Relaxed crystal structures

Ca15PbO16 (Im-3m), relaxed in HSE06:
{"group": "Im-3m", "cell": {"a": 9.658}, "sites": [["Pb", "2a", 0, 0, 0], ["Ca", "6b", 0, 0.5, 0.5], ["Ca", "24h", 0, 0.2514, 0.2514], ["O", "12e", 0.2606, 0, 0], ["O", "12d", 0.25, 0, 0.5], ["O", "8c", 0.25, 0.25, 0.25]]}

Ca3Cd(O2)4 (R-3), relaxed in HSE06:
{"group": "R-3", "cell": {"a": 7.628, "c": 9.341}, "sites": [["Cd", "3a", 0, 0, 0], ["Ca", "9e", 0.5, 0, 0], ["O", "6c", 0, 0, 0.4217], ["O", "18f", 0.2154, 0.9366, 0.8614]]}

Ca3Cu4WO8 (R-3m), relaxed in HSE06:
{"group": "R-3m", "cell": {"a": 6.882, "c": 16.977}, "sites": [["Cu", "3a", 0, 0, 0], ["Cu", "9e", 0.5, 0, 0], ["W", "3b", 0, 0, 0.5], ["Ca", "9d", 0.5, 0, 0.5], ["O", "6c", 0, 0, 0.1066], ["O", "18h", 0.4683, 0.5317, 0.1048]]}

Ca3Cu4WO8 (C2/m), relaxed in HSE06:
{"group": "C2/m", "cell": {"a": 11.903, "b": 6.908, "c": 6.046, "beta": 109.3}, "sites": [["W", "2a", 0, 0, 0], ["Ca", "2b", 0, 0.5, 0], ["Ca", "4e", 0.25, 0.25, 0], ["Cu", "4i", 0.2361, 0, 0.509], ["Cu", "4h", 0, 0.2053, 0.5], ["O", "4i", 0.165, 0, 0.1876], ["O", "8j", 0.9618, 0.2037, 0.1816], ["O", "4i", 0.6969, 0, 0.1786]]}

Ca17PbO18 (P4/mmm), relaxed in HSE06:
{"group": "P4/mmm", "cell": {"a": 10.236, "c": 4.829}, "sites": [["Pb", "1a", 0, 0, 0], ["Ca", "4l", 0.3348, 0, 0], ["Ca", "4j", 0.3352, 0.3352, 0], ["Ca", "4k", 0.1692, 0.1692, 0.5], ["Ca", "4o", 0.1672, 0.5, 0.5], ["Ca", "1d", 0.5, 0.5, 0.5], ["O", "1b", 0, 0, 0.5], ["O", "4m", 0.3326, 0, 0.5], ["O", "4k", 0.3345, 0.3345, 0.5], ["O", "4j", 0.1757, 0.1757, 0], ["O", "4n", 0.1659, 0.5, 0], ["O", "1c", 0.5, 0.5, 0]]}

Ca11PbO12 (P-3m1), relaxed in HSE06:
{"group": "P-3m1", "cell": {"a": 6.844, "c": 16.766}, "sites": [["Pb", "2d", "1/3", "2/3", 0.0859], ["Ca", "6i", 0.8348, 0.1652, 0.086], ["Ca", "2c", 0, 0, 0.255], ["Ca", "6i", 0.5006, 0.4994, 0.2527], ["Ca", "2d", "2/3", "1/3", 0.4178], ["Ca", "6i", 0.1669, 0.8331, 0.4177], ["O", "1a", 0, 0, 0], ["O", "3e", 0.5, 0, 0], ["O", "2d", "2/3", "1/3", 0.1667], ["O", "6i", 0.1578, 0.8422, 0.1732], ["O", "2d", "1/3", "2/3", 0.3338], ["O", "6i", 0.8317, 0.1683, 0.3361], ["O", "1b", 0, 0, 0.5], ["O", "3f", 0.5, 0, 0.5]]}

Ca12PbO13 (I4/m), relaxed in HSE06:
{"group": "I4/m", "cell": {"a": 12.325, "c": 4.84}, "sites": [["Pb", "2a", 0, 0, 0], ["Ca", "8h", 0.6948, 0.5392, 0], ["Ca", "8h", 0.1541, 0.2317, 0], ["Ca", "8h", 0.3871, 0.078, 0], ["O", "2b", 0, 0, 0.5], ["O", "8h", 0.2028, 0.0408, 0], ["O", "8h", 0.6531, 0.7289, 0], ["O", "8h", 0.8853, 0.5779, 0]]}

Ba3CaO4 (R-3m), relaxed in HSE06:
{"group": "R-3m", "cell": {"a": 3.773, "c": 37.375}, "sites": [["Ca", "3a", 0, 0, 0], ["Ba", "3b", 0, 0, 0.5], ["Ba", "6c", 0, 0, 0.2545], ["O", "6c", 0, 0, 0.3685], ["O", "6c", 0, 0, 0.1228]]}

Ca15HgO16 (Im-3m), relaxed in r2SCAN:
{"group": "Im-3m", "cell": {"a": 9.595}, "sites": [["Hg", "2a", 0, 0, 0], ["Ca", "6b", 0, 0.5, 0.5], ["Ca", "24h", 0, 0.2496, 0.2496], ["O", "12e", 0.257, 0, 0], ["O", "12d", 0.25, 0, 0.5], ["O", "8c", 0.25, 0.25, 0.25]]}

Ca12HgO13 (I4/m), relaxed in r2SCAN:
{"group": "I4/m", "cell": {"a": 12.24, "c": 4.795}, "sites": [["Hg", "2a", 0, 0, 0], ["Ca", "8h", 0.6917, 0.5388, 0], ["Ca", "8h", 0.1531, 0.23, 0], ["Ca", "8h", 0.3863, 0.0781, 0], ["O", "2b", 0, 0, 0.5], ["O", "8h", 0.1988, 0.0399, 0], ["O", "8h", 0.6532, 0.7295, 0], ["O", "8h", 0.8848, 0.5776, 0]]}
